Trigonal Hf3ZrIr2Ga6 from first principles

Hf3ZrIr2Ga6 was built from Hf2IrAl3 (R-3m; itself a constructed crystal) by replacing Al by Ga, then replacing 25% of the Hf by Zr in an ordered pattern.

How was it computed?
The geometry is from r2SCAN (500 eV cutoff) under symmetry constraints. Values from PBEsol and the machine-learned potential PET-OMat-S follow a separate relaxation.

Computing times, on virtual CPUs of a shared Intel Xeon server
Method | k-points | One run
r2SCAN | 8×8×8 | 5 min on 4 CPUs
PBEsol | 8×8×8 | 4.1 min on 2 CPUs
PET-OMat-S | n/a | under 1 s on 1 CPU
One run is the wall time to compute the 12-atom cell from scratch, at fixed geometry with those k-points, plus any analysis of its bands, orbitals and charges, which differs between methods.

The density of states is a broadened average over interpolated bands, and can be 20% or more from the value at the Fermi level itself.

Where are the atoms?
The crystal is trigonal (R3m). Its primitive cell in extended XYZ format, in Å:
12
Lattice="-2.5993 -4.5022 0 2.5993 -4.5022 0 0 3.0015 8.439" pbc="T T T"
Ga 0 -1.502 2.107
Ga 0 -4.5 6.332
Ga -1.299 -3.751 2.107
Ga 1.298 -2.252 6.332
Ga 1.299 -3.751 2.107
Ga -1.298 -2.252 6.332
Zr 0 0 4.703
Hf 0 -6.003 0.48
Hf 0 0 7.964
Hf 0 -6.003 3.736
Ir 0 0 0.002
Ir 0 -3.001 4.213

What is known of its stability?
At 0 K, PET-OMat-S finds it unstable, with imaginary vibration in a supercell of 48 atoms (down to 36i cm⁻¹).

What does the calculation predict?
Method | Formation energy (eV/atom) | Volume per atom (Å³) | Bulk modulus (GPa) | Density of states within 0.4 eV of E_F (states/eV per atom)
r2SCAN | −0.643 | 16.46 | n/a | 0.54
PBEsol | −0.614 | 16.22 | n/a | 0.62
PET-OMat-S | −0.564 | 16.88 | 146 | n/a

It has no band gap in r2SCAN, and the states at the Fermi level are mainly Hf d and Ir d.